Relaxed structures: In0.5Al0.125Ga0.375As/In0.25Al0.75As0.8125Sb0.1875 on InP(001)

Each layer is strained to the substrate's lattice, and an alloy is one quasirandom cell.

A superlattice of the two layers (Al20As43Ga7In21Sb5), relaxed in r2SCAN:
96
Lattice="8.3226 0 0 0 8.3226 0 0 0 35.0295" pbc="T T T"
Al 4.206 4.217 0.669
In 8.287 4.297 0.739
In 4.179 8.275 0.745
In 8.321 8.191 0.79
As 2.21 4.189 2.088
As 6.117 4.291 2.215
As 2.099 8.302 2.288
As 6.236 8.191 2.353
In 2.122 2.145 3.719
In 6.213 2.119 3.71
In 2.142 6.182 3.77
Ga 6.188 6.195 3.756
As 8.219 6.128 5.13
As 0.003 2.192 5.23
As 4.169 2.081 5.344
As 4.277 6.235 5.285
Ga 4.196 4.179 6.646
Ga 8.283 4.194 6.62
In 8.287 8.29 6.623
Al 4.195 8.3 6.651
As 2.073 4.255 7.923
As 6.245 4.157 8.03
As 2.18 8.217 8.03
As 6.139 0.005 8.136
In 2.107 2.11 9.438
Ga 6.213 2.118 9.439
Ga 2.109 6.198 9.411
Ga 6.215 6.204 9.422
As 8.322 6.225 10.716
As 8.211 2.084 10.829
As 4.163 6.114 10.808
As 4.272 2.199 10.923
Al 4.19 4.194 12.343
In 4.204 8.283 12.278
In 8.259 8.28 12.323
In 8.283 4.191 12.356
As 2.188 4.154 13.745
As 2.089 0.008 13.764
As 6.122 4.266 13.857
As 6.209 8.225 13.932
In 2.138 2.07 15.327
Ga 6.187 6.227 15.332
In 2.116 6.252 15.302
In 6.178 2.103 15.361
As 8.218 6.238 16.686
As 0.01 2.077 16.813
As 4.247 6.265 16.843
As 4.142 2.055 17.016
Al 4.103 4.218 18.207
In 0.045 4.202 18.292
Al 4.191 8.258 18.317
In 8.262 8.279 18.323
As 2.214 4.308 19.729
As 2.177 8.167 19.696
Sb 6.109 4.17 19.859
As 6.114 8.277 19.873
In 2.216 2.057 21.083
Al 2.138 6.259 21.228
Al 6.076 1.969 21.27
Al 6.197 6.314 21.365
Sb 8.281 2.142 22.642
As 0.047 6.197 22.586
As 4.121 6.279 22.729
As 4.188 2.042 22.803
Al 4.077 4.178 24.061
Al 0.112 4.286 24.121
In 0.017 8.235 24.236
Al 4.146 8.304 24.166
As 2.117 4.181 25.563
Sb 6.231 4.185 25.563
As 2.211 8.314 25.645
As 6.116 8.308 25.644
Al 2.123 2.077 26.946
Al 6.194 1.999 27.045
Al 2.139 6.253 26.962
Al 6.187 6.33 27.061
As 0.03 2.03 28.25
As 0.025 6.297 28.235
As 4.121 2.063 28.44
As 4.135 6.264 28.419
In 0.07 4.171 29.738
Al 4.086 4.188 29.739
Al 4.135 8.296 29.833
In 0.016 8.317 29.899
Sb 6.148 4.167 31.323
As 2.19 4.276 31.253
As 2.213 8.229 31.326
As 6.1 8.298 31.332
In 2.233 2.114 32.728
Al 2.142 6.232 32.748
Al 6.088 1.976 32.751
Al 6.205 6.328 32.813
As 0.026 6.267 34.048
Sb 8.236 2.06 34.197
As 4.159 6.172 34.197
As 4.275 2.157 34.355
